Relaxed crystal structures

KBiO3 (R-3), relaxed in r2SCAN+rVV10:
{"group": "R-3", "cell": {"a": 5.679, "c": 18.077}, "sites": [["K", "6c", 0, 0, 0.3594], ["Bi", "6c", 0, 0, 0.1617], ["O", "18f", 0.3244, 0.0596, 0.2339]]}

RbBiO3 (R-3), relaxed in r2SCAN+rVV10:
{"group": "R-3", "cell": {"a": 5.72, "c": 19.174}, "sites": [["Rb", "6c", 0, 0, 0.3602], ["Bi", "6c", 0, 0, 0.1634], ["O", "18f", 0.3272, 0.0699, 0.2307]]}

KBiO3 (Pn-3), relaxed in r2SCAN+rVV10:
{"group": "Pn-3", "origin": 1, "cell": {"a": 9.996}, "sites": [["K", "4b", 0.25, 0.25, 0.25], ["K", "8e", 0.8448, 0.8448, 0.8448], ["Bi", "12g", 0.3397, 0.5, 0], ["O", "12f", 0.3593, 0, 0], ["O", "24h", -0.0031, 0.3346, 0.2874]]}

KBiO3 (C2/m), no spin, relaxed in r2SCAN+rVV10:
{"group": "C2/m", "cell": {"a": 5.533, "b": 10.072, "c": 6.358, "beta": 101.9}, "sites": [["K", "4h", 0, 0.3559, 0.5], ["Bi", "4g", 0, 0.162, 0], ["O", "4i", 0.1671, 0, 0.1912], ["O", "8j", 0.2416, 0.2999, 0.1957]]}

NaBiO3 (R-3c), no spin, relaxed in r2SCAN+rVV10:
{"group": "R-3c", "cell": {"a": 5.554, "c": 32.259}, "sites": [["Na", "12c", 0, 0, 0.0699], ["Bi", "12c", 0, 0, 0.1715], ["O", "36f", 0.3691, -0.0172, 0.037]]}

NaBiO3 (C2/m), no spin, relaxed in r2SCAN+rVV10:
{"group": "C2/m", "cell": {"a": 5.426, "b": 10.018, "c": 5.574, "beta": 103.68}, "sites": [["Na", "4h", 0, 0.3577, 0.5], ["Bi", "4g", 0, 0.1609, 0], ["O", "4i", 0.1938, 0, 0.211], ["O", "8j", 0.2486, 0.2992, 0.2273]]}

CsBiO3 (C2/m), no spin, relaxed in r2SCAN+rVV10:
{"group": "C2/m", "cell": {"a": 11.44, "b": 6.524, "c": 5.756, "beta": 98.68}, "sites": [["Cs", "4i", 0.3332, 0, 0.7605], ["Bi", "2a", 0, 0, 0], ["Bi", "2c", 0, 0, 0.5], ["O", "4i", 0.1403, 0, 0.2956], ["O", "8j", -0.0701, 0.2105, 0.2268]]}

NaBiO3 (P-31c), relaxed in r2SCAN+rVV10:
{"group": "P-31c", "cell": {"a": 5.571, "c": 10.65}, "sites": [["Na", "4f", "1/3", "2/3", 0.5475], ["Bi", "2a", 0, 0, 0.25], ["Bi", "2c", "1/3", "2/3", 0.25], ["O", "12i", 0.2899, 0.3363, 0.3623]]}

KBiO3 (R-3c), no spin, relaxed in r2SCAN+rVV10:
{"group": "R-3c", "cell": {"a": 5.674, "c": 36.256}, "sites": [["K", "12c", 0, 0, 0.0705], ["Bi", "12c", 0, 0, 0.1691], ["O", "36f", 0.3923, -0.009, 0.0335]]}

NaBiO3 (Fddd), no spin, relaxed in r2SCAN+rVV10:
{"group": "Fddd", "origin": 2, "cell": {"a": 6.765, "b": 8.619, "c": 20.027}, "sites": [["Na", "16g", 0.125, 0.125, 0.055], ["Bi", "16g", 0.125, 0.125, 0.7058], ["O", "16e", 0.8282, 0.125, 0.125], ["O", "32h", 0.1333, 0.365, 0.5243]]}

KBiO3 (P6322), relaxed in r2SCAN+rVV10:
{"group": "P6_322", "cell": {"a": 5.67, "c": 12.155}, "sites": [["K", "4f", "1/3", "2/3", 0.5403], ["Bi", "2b", 0, 0, 0.25], ["Bi", "2c", "1/3", "2/3", 0.25], ["O", "12i", 0.2698, 0.3348, 0.3503]]}
